Relaxed point defects in Sc11Ta3O24 (P1)

Each is one defect in a periodic cell, named by the atoms that it adds and removes. Nearby atoms may have rearranged, and its site needn't be the most stable one. Unless it was free, the lattice is the bulk crystal's, which may come from another functional.

One O vacancy (O71Sc33Ta9, charge +2), loosely relaxed in r2SCAN:
113
Lattice="-5.4478 1.8824 7.2974 -7.8868 5.6348 -7.3129 -10.2597 -7.5131 0.0063" pbc="T T T"
Sc -10.808 3.103 -6.809
O -16.732 -0.491 -6.524
Sc -12.851 0.547 -6.06
O -9.031 3.854 -5.949
Sc -15.205 -1.706 -5.735
O -11.092 1.627 -5.35
Ta -7.502 2.955 -5.114
O -11.504 4.225 -5.034
Sc -17.729 0.137 -4.772
O -13.655 2.003 -4.669
O -13.687 -0.717 -4.623
Sc -9.762 5.382 -4.598
O -16.19 1.489 -4.379
O -8.333 1.476 -4.277
O -16.231 -1.168 -3.997
Sc -11.965 2.615 -3.737
O -7.976 4.062 -3.548
O -18.922 -0.915 -3.301
O -11.032 -0.897 -3.288
Sc -14.764 0.34 -3.258
Sc -6.898 0.267 -3.186
O -12.853 -3.203 -2.79
O -18.27 1.625 -2.597
O -10.434 1.707 -2.579
Sc -16.844 -2.192 -2.36
Sc -8.942 -2.182 -2.37
O -5.133 0.971 -2.278
O -12.968 1.069 -2.33
O -15.251 -3.694 -2.223
Sc -11.247 -4.533 -2.123
Sc -16.659 2.957 -2.13
O -12.439 3.865 -2.114
Sc -8.787 2.833 -2.017
Ta -19.188 0.198 -1.676
Ta -11.297 0.179 -1.652
O -14.936 -1.201 -1.65
O -7.034 -1.223 -1.596
Ta -3.462 0.188 -1.637
O -15.499 1.413 -1.591
O -12.583 6.348 -1.644
O -7.632 1.355 -1.534
Ta -13.805 -2.696 -1.126
O -9.741 -3.52 -0.964
O -17.565 -0.772 -0.987
O -9.656 -0.687 -1.002
O -15.142 4.014 -0.986
O -7.336 3.921 -0.941
O -20.19 -1.407 -0.842
O -12.3 -1.354 -0.791
Sc -13.693 2.438 -0.843
Sc -5.824 2.395 -0.809
O -4.406 -1.403 -0.714
Ta -11.563 4.975 -0.729
O -10.052 3.656 -0.518
O -12.325 -3.89 -0.395
O -17.762 3.578 -0.405
Sc -7.867 -0.064 0.048
Sc -15.747 -0.019 -0.04
O -19.495 1.145 0.024
O -11.649 1.197 0.013
O -3.796 1.192 0.025
O -14.846 -3.681 0.291
O -6.993 -3.678 0.265
Sc -18.636 -2.466 0.426
Sc -10.815 -2.496 0.457
O -12.589 3.77 0.47
O -14.308 1.413 0.771
O -6.434 1.378 0.817
O -11.908 6.168 0.928
O -14.294 -1.241 1.002
O -6.396 -1.258 1.099
Sc -12.862 -4.995 1.274
Sc -10.452 2.492 1.252
O -11.389 -6.524 1.36
O -16.89 -1.809 1.37
O -9.004 -1.777 1.361
O -16.839 0.948 1.36
O -8.991 0.994 1.367
Sc -12.792 0.178 1.537
Sc -4.903 0.15 1.604
O -11.074 -3.964 1.944
O -8.716 3.55 1.895
O -19.423 -1.379 2.043
Ta -7.4 -2.652 2.05
Ta -15.249 -2.615 2.066
O -11.541 -1.361 2.076
Sc -15.32 1.959 2.51
Sc -7.449 2.033 2.524
O -13.602 -3.531 2.688
O -11.247 1.233 2.674
O -3.373 1.199 2.684
O -11.238 4.08 2.717
Sc -17.664 -0.315 2.779
Sc -9.815 -0.281 2.775
O -16.156 -4.118 2.906
O -13.764 0.738 3.31
O -5.896 0.787 3.316
Sc -11.809 -2.85 3.548
Sc -9.417 4.68 3.527
O -7.598 -1.656 3.702
O -15.559 -1.583 3.684
Sc -14.735 -5.263 4.047
O -8.539 0.899 4.056
O -10.389 -1.331 4.513
O -8.017 3.503 4.68
Sc -6.652 -0.178 4.897
O -12.971 -4.613 5.037
O -12.809 -1.806 5.06
O -15.511 -4.193 5.702
Ta -11.337 -0.851 6.172
O -7.261 1.218 6.337
Sc -13.733 -3.181 6.448
Sc -15.742 -5.59 7.244

One O vacancy (O71Sc33Ta9, charge +1, atomic moments summing to 0.5 μB), loosely relaxed in r2SCAN:
113
Lattice="-5.4478 1.8824 7.2974 -7.8868 5.6348 -7.3129 -10.2597 -7.5131 0.0063" pbc="T T T"
Sc -10.82 3.118 -6.811
O -16.731 -0.504 -6.528
Sc -12.843 0.565 -6.037
O -9.039 3.843 -5.93
Sc -15.195 -1.713 -5.76
O -11.09 1.641 -5.341
Ta -7.459 2.958 -5.18
O -11.54 4.234 -5.093
Sc -17.728 0.116 -4.769
O -13.647 2.037 -4.653
O -13.676 -0.711 -4.621
Sc -9.793 5.333 -4.523
O -16.181 1.479 -4.401
O -8.323 1.485 -4.33
O -16.208 -1.16 -4.006
Sc -11.935 2.672 -3.72
O -7.83 4.05 -3.594
O -18.89 -0.934 -3.266
O -11.018 -0.91 -3.279
Sc -14.762 0.342 -3.263
Sc -6.901 0.304 -3.202
O -12.846 -3.206 -2.777
O -18.271 1.629 -2.599
O -10.434 1.689 -2.575
Sc -16.841 -2.17 -2.373
Sc -8.954 -2.173 -2.372
O -12.973 1.048 -2.313
O -5.134 0.98 -2.262
O -15.25 -3.688 -2.228
Sc -11.245 -4.537 -2.111
Sc -8.826 2.922 -2.063
Sc -16.685 2.966 -2.117
O -12.65 3.858 -2.149
Ta -19.181 0.19 -1.656
O -12.568 6.359 -1.67
O -14.925 -1.196 -1.648
O -7.044 -1.207 -1.607
Ta -11.303 0.179 -1.645
Ta -3.458 0.181 -1.634
O -15.512 1.415 -1.597
O -7.663 1.397 -1.563
Ta -13.806 -2.697 -1.117
O -9.748 -3.523 -0.962
O -17.538 -0.735 -0.979
O -9.659 -0.699 -0.992
O -15.183 4.005 -0.975
O -7.35 3.961 -0.957
Sc -13.728 2.445 -0.854
Ta -11.509 4.933 -0.877
O -20.145 -1.361 -0.763
O -12.296 -1.369 -0.783
Sc -5.868 2.424 -0.834
O -4.421 -1.392 -0.722
O -10.016 3.634 -0.472
O -12.336 -3.902 -0.382
O -17.786 3.595 -0.39
Sc -15.74 -0.016 -0.033
Sc -7.875 -0.034 0.02
O -19.49 1.182 0.029
O -11.632 1.173 0.027
O -3.766 1.181 0.034
O -14.875 -3.675 0.281
O -7.016 -3.666 0.269
Sc -18.651 -2.469 0.445
O -12.544 3.766 0.401
Sc -10.816 -2.499 0.465
O -14.308 1.407 0.776
O -6.438 1.394 0.797
O -11.888 6.156 0.885
O -14.29 -1.251 1.002
O -6.415 -1.249 1.074
Sc -12.832 -5.029 1.29
Sc -10.45 2.491 1.261
O -11.375 -6.553 1.4
O -16.89 -1.807 1.38
O -9.019 -1.786 1.373
O -16.835 0.955 1.369
O -8.983 0.985 1.379
Sc -12.789 0.176 1.546
Sc -4.909 0.161 1.584
O -8.699 3.547 1.912
O -11.066 -3.975 1.953
Ta -15.249 -2.628 2.065
Ta -7.402 -2.645 2.055
O -19.419 -1.378 2.072
O -11.549 -1.371 2.085
Sc -15.315 1.976 2.517
Sc -7.449 2.018 2.528
O -13.598 -3.539 2.677
O -11.249 1.217 2.685
O -3.375 1.189 2.694
O -11.217 4.03 2.697
Sc -17.657 -0.313 2.791
Sc -9.811 -0.292 2.785
O -16.151 -4.131 2.908
O -13.766 0.75 3.313
O -5.905 0.771 3.306
Sc -9.417 4.672 3.537
Sc -11.814 -2.861 3.558
O -15.552 -1.597 3.687
O -7.635 -1.648 3.705
Sc -14.735 -5.278 4.057
O -8.549 0.906 4.056
O -10.405 -1.325 4.524
O -8.013 3.501 4.687
Sc -6.613 -0.218 4.906
O -12.964 -4.612 5.039
O -12.819 -1.801 5.063
O -15.515 -4.2 5.713
Ta -11.36 -0.836 6.18
O -7.259 1.189 6.339
Sc -13.735 -3.187 6.45
Sc -5.483 1.894 7.257

One Sc vacancy (O72Sc32Ta9, charge -3), loosely relaxed in r2SCAN:
113
Lattice="-5.4478 1.8824 7.2974 -7.8868 5.6348 -7.3129 -10.2597 -7.5131 0.0063" pbc="T T T"
Sc -10.832 3.158 -6.874
O -16.72 -0.468 -6.495
Sc -12.839 0.611 -6.007
O -9.059 3.832 -5.962
Sc -15.224 -1.718 -5.717
O -11.092 1.684 -5.424
O -11.555 4.268 -5.255
Ta -7.421 2.999 -5.249
Sc -17.708 0.131 -4.738
Sc -9.905 0.174 -4.658
O -13.663 -0.69 -4.59
O -13.603 2.089 -4.617
O -8.286 1.459 -4.507
Sc -9.729 5.253 -4.453
O -16.151 1.508 -4.345
O -16.166 -1.094 -3.958
Sc -11.77 2.823 -3.756
O -7.612 4.182 -3.802
O -10.993 -1.09 -3.198
O -18.841 -0.919 -3.238
Sc -14.774 0.331 -3.207
Sc -6.931 0.45 -3.243
O -12.832 -3.277 -2.801
O -10.516 1.435 -2.816
O -10.54 4.348 -2.787
O -18.303 1.64 -2.63
Sc -16.932 -2.177 -2.372
Sc -9.013 -2.144 -2.361
O -15.262 -3.682 -2.274
O -5.073 1.05 -2.31
O -12.896 3.792 -2.267
O -13.056 0.934 -2.168
Sc -16.711 2.947 -2.156
Sc -11.212 -4.584 -2.113
Ta -11.319 0.176 -1.655
Ta -3.461 0.174 -1.65
O -12.554 6.319 -1.659
O -14.935 -1.225 -1.567
O -7.077 -1.235 -1.599
Ta -19.177 0.192 -1.617
O -15.573 1.402 -1.567
O -7.602 1.366 -1.573
Ta -13.803 -2.75 -1.164
Ta -11.384 4.797 -1.125
O -15.26 3.98 -1.003
O -9.743 -3.543 -0.942
O -9.697 -0.745 -0.915
O -17.534 -0.629 -0.944
Sc -6.061 2.515 -0.913
O -7.241 4.121 -0.861
O -12.336 -1.434 -0.771
O -4.467 -1.393 -0.786
O -20.157 -1.329 -0.823
Sc -13.787 2.458 -0.842
O -12.325 -3.958 -0.395
O -17.828 3.578 -0.424
O -10.049 3.766 -0.192
Sc -7.849 0.068 -0.082
Sc -15.735 -0.005 0.035
O -11.584 1.162 0.04
Sc -13.351 7.458 -0.014
O -3.681 1.114 0.061
O -19.511 1.206 0.054
O -12.606 3.866 0.218
O -14.851 -3.65 0.271
O -7.017 -3.648 0.283
Sc -18.728 -2.534 0.436
Sc -10.827 -2.49 0.452
O -14.323 1.425 0.802
O -6.399 1.463 0.797
O -11.866 6.239 0.919
O -6.448 -1.187 1.1
O -14.317 -1.173 1.162
Sc -12.788 -5.082 1.297
Sc -10.388 2.452 1.282
O -11.33 -6.567 1.43
O -9.059 -1.88 1.434
O -16.897 -1.8 1.424
O -8.942 0.947 1.395
O -16.841 0.985 1.429
Sc -12.804 0.231 1.604
Sc -4.892 0.196 1.569
O -11.053 -3.982 1.949
O -8.641 3.513 1.99
Ta -15.252 -2.644 2.053
Ta -7.37 -2.613 2.07
O -19.445 -1.388 2.093
O -11.582 -1.373 2.074
O -13.583 -3.567 2.643
Sc -7.419 1.984 2.55
O -11.211 3.947 2.649
O -11.243 1.187 2.723
O -3.352 1.179 2.725
Sc -17.686 -0.327 2.785
Sc -9.801 -0.317 2.775
O -16.127 -4.152 2.954
O -5.894 0.748 3.317
O -13.783 0.804 3.362
Sc -11.839 -2.875 3.537
Sc -9.444 4.603 3.559
O -15.483 -1.684 3.731
O -7.681 -1.603 3.696
O -8.591 0.925 4.037
Sc -14.722 -5.313 4.087
O -10.424 -1.341 4.493
O -7.965 3.475 4.712
Sc -6.528 -0.299 4.931
O -12.968 -4.586 5.041
O -12.831 -1.819 5.056
O -15.498 -4.236 5.752
Ta -11.391 -0.849 6.139
O -7.258 1.136 6.322
Sc -13.732 -3.195 6.469

One Sc vacancy (O72Sc32Ta9, charge -2, atomic moments summing to 0.8 μB), loosely relaxed in r2SCAN:
113
Lattice="-5.4478 1.8824 7.2974 -7.8868 5.6348 -7.3129 -10.2597 -7.5131 0.0063" pbc="T T T"
Sc -10.836 3.153 -6.867
O -16.715 -0.456 -6.502
Sc -12.834 0.605 -6.008
O -9.059 3.826 -5.96
Sc -15.219 -1.708 -5.729
O -11.095 1.676 -5.421
Ta -7.422 3.006 -5.258
O -11.554 4.265 -5.252
Sc -17.713 0.13 -4.742
Sc -9.903 0.167 -4.667
O -13.66 -0.694 -4.59
O -13.604 2.09 -4.62
O -8.281 1.459 -4.499
Sc -9.735 5.252 -4.456
O -16.157 1.506 -4.351
O -16.168 -1.098 -3.962
Sc -11.769 2.814 -3.753
O -7.615 4.165 -3.785
Sc -6.91 0.44 -3.307
O -10.985 -1.082 -3.203
O -18.836 -0.927 -3.24
Sc -14.767 0.333 -3.207
O -12.836 -3.265 -2.798
O -10.496 1.444 -2.811
O -10.532 4.343 -2.79
O -18.297 1.634 -2.625
Sc -16.924 -2.181 -2.409
Sc -9.024 -2.13 -2.372
O -15.259 -3.685 -2.262
O -5.101 1.03 -2.291
O -12.897 3.796 -2.27
O -13.049 0.95 -2.18
Sc -11.224 -4.576 -2.108
Sc -16.716 2.954 -2.145
Ta -11.315 0.189 -1.661
O -14.933 -1.222 -1.583
O -7.073 -1.185 -1.602
Ta -19.176 0.187 -1.621
Ta -3.453 0.165 -1.641
O -15.577 1.401 -1.57
O -7.564 1.391 -1.554
O -12.554 6.322 -1.65
Ta -13.795 -2.734 -1.16
Ta -11.384 4.795 -1.145
O -9.753 -3.532 -0.952
O -15.261 3.983 -0.999
O -17.541 -0.699 -0.949
O -9.686 -0.725 -0.925
Sc -5.929 2.468 -0.864
O -7.27 4.01 -0.869
O -12.326 -1.421 -0.77
O -4.465 -1.386 -0.78
O -20.168 -1.326 -0.814
Sc -13.789 2.461 -0.843
O -12.334 -3.949 -0.387
O -17.839 3.592 -0.419
O -10.031 3.765 -0.207
Sc -15.74 -0.009 0.02
Sc -7.871 0.002 0
O -11.581 1.164 0.036
Sc -13.34 7.468 -0.015
O -3.719 1.147 0.052
O -19.488 1.197 0.051
O -12.585 3.865 0.222
O -14.869 -3.639 0.267
O -7.025 -3.641 0.279
Sc -18.755 -2.518 0.454
Sc -10.827 -2.49 0.458
O -14.321 1.422 0.796
O -6.413 1.434 0.807
O -11.87 6.257 0.948
O -14.323 -1.182 1.144
O -6.441 -1.2 1.099
Sc -12.785 -5.081 1.302
Sc -10.396 2.461 1.274
O -11.333 -6.566 1.426
O -16.907 -1.832 1.399
O -9.041 -1.848 1.41
O -16.838 0.972 1.422
O -8.949 0.957 1.401
Sc -12.806 0.217 1.584
Sc -4.891 0.19 1.584
O -11.053 -3.977 1.955
O -8.648 3.52 1.987
Ta -15.253 -2.642 2.061
Ta -7.37 -2.627 2.081
O -19.445 -1.387 2.09
O -11.575 -1.375 2.077
O -13.587 -3.564 2.643
Sc -7.423 1.994 2.563
O -11.243 1.183 2.708
O -3.352 1.178 2.725
O -11.214 3.938 2.659
Sc -17.675 -0.33 2.783
Sc -9.8 -0.324 2.785
O -16.129 -4.154 2.953
O -13.774 0.799 3.35
O -5.898 0.752 3.325
Sc -11.841 -2.872 3.547
Sc -9.447 4.615 3.554
O -15.512 -1.668 3.718
O -7.695 -1.6 3.694
O -8.598 0.931 4.041
Sc -14.721 -5.312 4.089
O -10.431 -1.335 4.503
O -7.985 3.481 4.71
Sc -6.528 -0.3 4.936
O -12.961 -4.582 5.041
O -12.839 -1.791 5.055
O -15.501 -4.228 5.746
Ta -11.396 -0.829 6.146
O -7.262 1.147 6.33
Sc -13.741 -3.18 6.461

One Ta vacancy (O72Sc33Ta8, charge -5), loosely relaxed in r2SCAN:
113
Lattice="-5.4478 1.8824 7.2974 -7.8868 5.6348 -7.3129 -10.2597 -7.5131 0.0063" pbc="T T T"
Sc -10.832 3.18 -6.872
O -16.677 -0.479 -6.547
Sc -12.801 0.605 -6.016
Sc -15.118 -1.78 -5.895
O -9.053 3.816 -5.941
O -11.07 1.668 -5.363
Ta -7.398 2.952 -5.318
O -11.629 4.29 -5.321
Sc -17.686 0.07 -4.804
O -13.636 -0.724 -4.657
O -13.656 2.045 -4.692
Sc -9.829 5.279 -4.505
O -16.187 1.504 -4.414
O -8.351 1.536 -4.235
O -16.145 -1.097 -4.006
Sc -11.775 2.868 -3.716
O -7.641 4.017 -3.596
O -10.972 -1.013 -3.258
Sc -14.755 0.354 -3.306
Sc -6.886 0.424 -3.252
O -18.88 -0.926 -3.249
O -10.322 4.087 -3.066
O -12.803 -3.22 -2.739
O -10.433 1.542 -2.59
O -18.271 1.693 -2.569
Sc -16.852 -2.159 -2.438
Sc -9.001 -2.144 -2.379
O -13.079 3.633 -2.434
O -13.002 0.87 -2.27
O -15.228 -3.661 -2.221
O -5.117 1.078 -2.244
Sc -11.217 -4.558 -2.078
Sc -16.69 2.981 -2.113
Sc -8.909 3.011 -2.143
Ta -11.327 0.147 -1.657
O -14.85 -1.19 -1.638
O -7.067 -1.18 -1.632
Ta -19.163 0.158 -1.604
Ta -3.454 0.167 -1.62
O -15.483 1.441 -1.63
O -7.649 1.428 -1.563
O -12.68 6.377 -1.648
Ta -13.792 -2.708 -1.106
O -17.397 -0.567 -1.111
O -9.748 -3.523 -0.959
O -9.659 -0.742 -0.964
O -7.305 4.068 -0.957
Sc -13.655 2.493 -0.861
Sc -5.944 2.501 -0.863
O -15.21 3.973 -0.929
O -4.51 -1.351 -0.775
O -12.271 -1.444 -0.732
O -12.332 -3.952 -0.351
O -19.946 -1.105 -0.406
O -9.759 3.475 -0.363
O -17.811 3.658 -0.392
Sc -15.698 0.027 -0.055
Sc -7.892 0.043 -0.032
O -11.637 1.1 0.028
O -19.496 1.403 -0.037
Sc -13.312 7.402 -0.033
O -3.765 1.189 0.063
O -7.083 -3.55 0.228
O -14.896 -3.664 0.277
Sc -18.799 -2.608 0.481
Sc -10.81 -2.518 0.488
O -12.588 3.596 0.55
O -14.321 1.405 0.794
O -6.46 1.478 0.793
O -14.321 -1.233 1.039
O -6.49 -1.151 1.103
Sc -10.558 2.57 1.175
O -11.951 6.357 1.209
Sc -12.796 -5.075 1.321
O -11.342 -6.541 1.375
O -16.922 -1.845 1.377
O -9.065 -1.837 1.399
O -16.825 0.95 1.376
O -8.991 0.956 1.37
Sc -12.808 0.181 1.572
Sc -4.947 0.228 1.579
O -11.033 -3.993 1.974
O -8.714 3.509 2.044
Ta -15.273 -2.671 2.062
Ta -7.388 -2.591 2.096
O -11.575 -1.384 2.087
O -19.419 -1.423 2.2
O -13.558 -3.48 2.595
Sc -15.291 2.032 2.552
Sc -7.493 1.982 2.554
O -11.287 1.2 2.679
O -3.405 1.198 2.716
O -11.217 3.957 2.737
Sc -17.654 -0.361 2.774
Sc -9.829 -0.284 2.766
O -16.134 -4.17 2.933
O -5.979 0.724 3.31
O -13.774 0.773 3.326
Sc -11.81 -2.899 3.575
Sc -9.45 4.609 3.608
O -15.548 -1.638 3.695
O -7.756 -1.573 3.696
O -8.726 1.018 4.017
Sc -14.781 -5.441 4.207
O -10.436 -1.313 4.506
O -7.967 3.492 4.755
O -12.94 -4.608 4.991
O -12.848 -1.789 5.019
Sc -6.343 -0.382 5.001
O -15.48 -4.185 5.744
Ta -11.403 -0.811 6.139
Sc -13.683 -3.202 6.439
O -7.347 1.119 6.391

One Ta vacancy (O72Sc33Ta8, charge -4, atomic moments summing to 0.8 μB), loosely relaxed in r2SCAN:
113
Lattice="-5.4478 1.8824 7.2974 -7.8868 5.6348 -7.3129 -10.2597 -7.5131 0.0063" pbc="T T T"
Sc -10.834 3.173 -6.86
O -16.69 -0.472 -6.542
Sc -12.805 0.611 -6.012
Sc -15.133 -1.751 -5.882
O -9.045 3.797 -5.932
O -11.071 1.671 -5.354
Ta -7.375 2.962 -5.345
O -11.618 4.29 -5.293
Sc -17.696 0.073 -4.793
O -13.644 -0.709 -4.651
O -13.649 2.056 -4.68
Sc -9.837 5.288 -4.497
O -16.183 1.502 -4.416
O -8.34 1.55 -4.23
O -16.156 -1.099 -3.997
Sc -11.785 2.854 -3.697
O -7.602 4.016 -3.62
O -10.971 -1.003 -3.255
Sc -14.757 0.357 -3.294
O -18.887 -0.93 -3.241
Sc -6.896 0.396 -3.23
O -10.308 4.089 -3.015
O -12.819 -3.209 -2.733
O -10.42 1.534 -2.594
O -18.264 1.676 -2.565
Sc -16.836 -2.162 -2.426
Sc -8.994 -2.153 -2.375
O -13.078 3.637 -2.42
O -12.993 0.886 -2.268
Sc -8.829 2.95 -2.295
O -15.235 -3.673 -2.214
O -5.132 1.057 -2.237
Sc -11.232 -4.548 -2.077
Sc -16.687 2.981 -2.101
Ta -11.321 0.145 -1.651
O -14.87 -1.193 -1.646
O -7.072 -1.191 -1.627
Ta -19.183 0.159 -1.608
Ta -3.456 0.165 -1.628
O -15.491 1.432 -1.621
O -7.656 1.401 -1.554
O -12.684 6.38 -1.65
Ta -13.802 -2.698 -1.088
O -17.434 -0.627 -1.063
O -9.754 -3.523 -0.958
O -9.662 -0.752 -0.961
O -7.359 4.014 -0.965
Sc -13.653 2.486 -0.863
Sc -5.933 2.467 -0.852
O -15.202 3.97 -0.914
O -4.5 -1.354 -0.779
O -12.271 -1.437 -0.736
O -19.977 -1.109 -0.409
O -9.755 3.499 -0.441
O -17.806 3.657 -0.384
O -12.343 -3.945 -0.348
Sc -15.708 0.025 -0.048
Sc -7.903 0.014 -0.011
O -11.63 1.104 0.034
O -19.501 1.393 -0.03
Sc -13.315 7.419 -0.042
O -3.773 1.194 0.051
O -7.077 -3.559 0.237
O -14.917 -3.666 0.28
Sc -18.708 -2.464 0.473
Sc -10.806 -2.514 0.487
O -12.495 3.58 0.535
O -14.317 1.405 0.797
O -6.471 1.457 0.798
O -14.309 -1.256 1.001
O -6.477 -1.167 1.1
Sc -10.594 2.548 1.239
O -11.944 6.36 1.192
Sc -12.797 -5.077 1.32
O -11.351 -6.55 1.389
O -16.904 -1.806 1.388
O -9.054 -1.819 1.397
O -16.823 0.963 1.381
O -9.014 0.974 1.361
Sc -12.816 0.167 1.565
Sc -4.949 0.224 1.584
O -8.736 3.536 1.922
O -11.035 -3.993 1.976
Ta -15.257 -2.676 2.074
Ta -7.384 -2.597 2.103
O -11.568 -1.382 2.091
O -19.404 -1.396 2.19
Sc -7.505 1.999 2.541
O -13.556 -3.477 2.602
Sc -15.293 2.034 2.555
O -11.293 1.205 2.675
O -3.41 1.199 2.718
O -11.21 3.95 2.749
Sc -17.648 -0.329 2.799
Sc -9.821 -0.294 2.768
O -16.146 -4.165 2.908
O -5.992 0.736 3.308
O -13.775 0.766 3.322
Sc -11.798 -2.896 3.58
Sc -9.446 4.631 3.586
O -15.547 -1.638 3.697
O -7.753 -1.578 3.702
O -8.732 1.025 4.004
Sc -14.791 -5.439 4.208
O -10.432 -1.32 4.51
O -7.985 3.495 4.702
O -12.949 -4.61 4.995
O -12.844 -1.794 5.027
Sc -6.349 -0.377 5.004
O -15.494 -4.18 5.739
Ta -11.399 -0.817 6.149
Sc -13.691 -3.197 6.441
O -7.345 1.129 6.386

One interstitial O atom (O73Sc33Ta9, charge -2), relaxed in r2SCAN:
115
Lattice="-5.4478 1.8824 7.2974 -7.8868 5.6348 -7.3129 -10.2597 -7.5131 0.0063" pbc="T T T"
Sc -10.753 3.164 -6.973
O -16.717 -0.486 -6.487
Sc -12.842 0.557 -6.035
O -8.939 3.849 -6.02
Sc -15.185 -1.708 -5.712
O -11.086 1.716 -5.393
O -11.38 4.322 -5.406
Ta -7.369 2.998 -5.235
Sc -17.69 0.188 -4.758
Sc -9.897 0.178 -4.721
O -13.657 -0.767 -4.585
O -13.634 1.827 -4.599
Sc -9.752 5.327 -4.544
O -16.14 1.604 -4.354
O -8.327 1.56 -4.313
O -16.187 -1.085 -3.961
Sc -11.949 2.96 -3.928
O -7.71 4.074 -3.633
O -18.869 -0.898 -3.289
O -11.026 -0.935 -3.257
Sc -14.759 0.378 -3.277
Sc -6.891 0.351 -3.215
O -12.832 -3.215 -2.771
O -10.441 4.335 -2.822
O -18.31 1.622 -2.608
O -10.477 1.627 -2.62
Sc -16.802 -2.168 -2.353
Sc -8.993 -2.144 -2.378
O -15.239 -3.704 -2.211
O -13.074 0.882 -2.164
O -5.153 1.02 -2.214
Sc -8.851 2.94 -2.176
Sc -11.244 -4.566 -2.11
Sc -16.778 2.964 -2.126
O -12.715 3.667 -2.082
O -7.107 -1.196 -1.721
Ta -19.191 0.157 -1.651
Ta -11.342 0.199 -1.658
O -14.929 -1.233 -1.584
Ta -3.447 0.152 -1.615
O -15.564 1.399 -1.567
O -7.69 1.413 -1.554
O -12.501 6.241 -1.627
Ta -13.773 -2.719 -1.11
Ta -11.372 4.758 -1.095
O -9.768 -3.539 -0.955
Ta -6.005 -2.673 -1.026
O -17.524 -0.714 -0.987
O -9.705 -0.738 -0.966
O -15.158 3.945 -1.046
O -7.345 3.97 -0.98
O -4.376 -1.438 -0.879
O -20.117 -1.423 -0.785
Sc -13.756 2.384 -0.813
Sc -5.882 2.396 -0.8
O -12.285 -1.426 -0.746
O -12.337 -3.951 -0.37
O -17.82 3.607 -0.394
O -9.911 3.55 -0.411
Sc -7.922 -0.06 -0.022
Sc -15.746 -0.009 -0.01
O -11.637 1.167 0.046
Sc -13.362 7.437 -0.027
O -19.457 1.124 0.056
O -3.777 1.164 0.059
O -14.875 -3.66 0.307
O -7.021 -3.722 0.357
O -12.438 3.8 0.359
Sc -18.663 -2.506 0.45
Sc -10.756 -2.467 0.481
O -6.368 -1.386 0.668
O -6.453 1.338 0.844
O -14.323 1.435 0.834
O -11.835 6.254 1.027
O -14.283 -1.204 1.079
Sc -12.838 -5.068 1.298
O -16.877 -1.789 1.346
O -8.892 -1.754 1.342
Sc -10.437 2.453 1.289
O -11.354 -6.524 1.373
O -16.821 0.973 1.402
O -8.994 0.975 1.364
Sc -12.784 0.203 1.595
Sc -4.993 0.112 1.736
O -8.691 3.566 1.933
O -11.068 -3.945 1.973
Ta -15.246 -2.604 2.066
O -19.409 -1.401 2.087
O -11.531 -1.368 2.08
Ta -7.214 -2.507 2.168
Sc -7.488 2.055 2.563
O -13.623 -3.558 2.721
O -11.278 1.205 2.7
O -3.399 1.173 2.739
O -11.197 3.964 2.719
Sc -17.648 -0.326 2.793
Sc -9.753 -0.343 2.84
O -16.2 -4.033 2.946
O -5.755 -1.41 3.013
O -13.814 0.796 3.314
O -5.955 1.011 3.44
Sc -11.82 -2.817 3.59
Sc -9.423 4.645 3.575
O -15.565 -1.574 3.691
O -8.04 -1.505 3.717
O -8.704 1.076 3.966
Sc -14.741 -5.2 4.064
O -10.529 -1.327 4.544
O -8.016 3.526 4.714
Sc -6.418 -0.46 4.768
O -12.98 -4.622 5.102
O -12.877 -1.809 5.123
O -15.522 -4.233 5.75
O -7.253 1.126 6.287
Sc -13.75 -3.174 6.503
